Relaxed structures from a DFT study of Cl on Bi's site in free-standing monolayer BiOCl

They can include metastable forms and reference structures, such as a clean host or a free molecule. Learned potentials proposed many of the starting structures, and made any amorphous part.

A slab (Bi49Cl51O50, charge -2), relaxed in rev-vdW-DF2:
150
Lattice="19.3842 0 0 0 19.3842 0 0 0 21" pbc="T T F"
Cl 0.002 0.002 7.721
Cl 4.002 0.007 7.672
Cl 7.765 0.009 7.74
Cl 7.729 3.876 7.739
Cl 11.587 3.885 7.702
Cl 15.447 3.942 7.713
Cl 0.007 4.002 7.672
Cl 3.875 7.729 7.739
Cl 7.743 7.743 7.707
Cl 0.009 7.765 7.74
Cl 11.609 7.779 7.695
Cl 15.503 7.801 7.702
Cl 3.885 11.587 7.702
Cl 7.779 11.609 7.695
Cl 11.645 11.645 7.707
Cl 19.38 11.623 7.74
Cl 15.513 11.659 7.739
Cl 3.942 15.447 7.713
Cl 19.382 15.387 7.672
Cl 7.801 15.503 7.702
Cl 11.659 15.513 7.739
Cl 11.623 19.38 7.74
Cl 15.387 19.382 7.672
Cl 3.902 3.902 7.759
Cl 15.486 15.486 7.759
Bi 13.577 1.959 9.139
Bi 5.81 5.81 9.146
Bi 9.681 5.815 9.137
Bi 13.557 5.831 9.119
Bi 17.428 5.811 9.139
Bi 5.815 9.681 9.137
Bi 9.694 9.694 9.128
Bi 13.573 9.708 9.138
Bi 1.959 13.577 9.139
Bi 5.831 13.557 9.119
Bi 9.708 13.573 9.138
Bi 13.579 13.579 9.147
Bi 5.811 17.428 9.139
Bi 1.879 1.879 9.234
Bi 5.762 1.909 9.172
Bi 9.679 1.929 9.154
Bi 17.487 1.9 9.186
Bi 1.909 5.762 9.172
Bi 1.929 9.679 9.154
Bi 17.459 9.71 9.154
Bi 17.479 13.626 9.173
Bi 1.9 17.487 9.186
Bi 9.71 17.459 9.154
Bi 13.626 17.479 9.173
Bi 17.509 17.509 9.234
O 17.306 0.033 10.344
O 19.355 2.082 10.344
O 0.032 17.306 10.344
O 2.082 19.356 10.344
O 9.694 0.002 10.436
O 13.596 0.023 10.437
O 7.741 1.934 10.437
O 11.624 1.938 10.422
O 15.469 2.004 10.446
O 9.681 3.877 10.414
O 13.509 3.914 10.381
O 17.384 3.92 10.446
O 7.754 5.814 10.426
O 11.606 5.842 10.409
O 19.365 5.792 10.437
O 15.475 5.88 10.381
O 1.934 7.742 10.437
O 5.814 7.754 10.426
O 9.683 7.763 10.405
O 13.546 7.782 10.409
O 17.451 7.765 10.422
O 0.002 9.694 10.436
O 3.877 9.681 10.414
O 7.763 9.683 10.406
O 11.626 9.705 10.406
O 15.511 9.707 10.414
O 1.938 11.623 10.422
O 5.842 11.606 10.409
O 9.705 11.626 10.406
O 13.574 11.634 10.426
O 17.454 11.647 10.437
O 3.914 13.509 10.381
O 7.782 13.546 10.409
O 0.023 13.596 10.437
O 11.634 13.574 10.426
O 2.004 15.469 10.446
O 5.88 15.475 10.381
O 9.707 15.511 10.414
O 3.92 17.384 10.445
O 7.765 17.45 10.422
O 11.647 17.454 10.437
O 5.792 19.365 10.436
O 3.874 1.959 10.499
O 1.959 3.874 10.499
O 5.806 3.89 10.454
O 3.889 5.806 10.454
O 15.499 13.582 10.454
O 13.582 15.499 10.454
O 17.429 15.514 10.499
O 15.514 17.429 10.499
Bi 11.654 0.012 11.709
Bi 15.586 0.076 11.687
Bi 19.31 3.804 11.686
Bi 3.906 3.906 11.705
Bi 7.757 3.865 11.713
Bi 11.629 3.887 11.683
Bi 15.477 3.91 11.731
Bi 19.376 7.735 11.709
Bi 3.865 7.757 11.713
Bi 7.753 7.754 11.693
Bi 11.625 7.763 11.686
Bi 15.502 7.76 11.683
Bi 3.886 11.629 11.683
Bi 7.764 11.625 11.686
Bi 11.635 11.635 11.693
Bi 15.523 11.632 11.713
Bi 0.012 11.654 11.709
Bi 3.91 15.477 11.731
Bi 7.76 15.502 11.683
Bi 11.632 15.523 11.713
Bi 15.484 15.484 11.707
Bi 0.076 15.586 11.687
Bi 3.804 19.31 11.686
Bi 7.735 19.376 11.708
Cl 9.683 1.945 13.124
Cl 13.49 2.003 13.124
Cl 5.83 5.83 13.141
Cl 9.677 5.83 13.123
Cl 13.507 5.881 13.129
Cl 17.386 5.899 13.124
Cl 1.945 9.683 13.124
Cl 5.83 9.676 13.123
Cl 9.694 9.694 13.122
Cl 13.558 9.711 13.123
Cl 17.444 9.705 13.124
Cl 2.003 13.49 13.124
Cl 5.881 13.507 13.129
Cl 9.711 13.558 13.123
Cl 13.558 13.559 13.141
Cl 5.899 17.386 13.124
Cl 9.705 17.444 13.124
Cl 5.852 1.947 13.155
Cl 17.131 2.258 13.218
Cl 1.947 5.852 13.155
Cl 17.441 13.536 13.155
Cl 2.258 17.131 13.218
Cl 13.536 17.441 13.155
Cl -0.002 -0.002 13.29
Cl 1.639 1.64 13.328
Cl 17.73 17.73 13.317
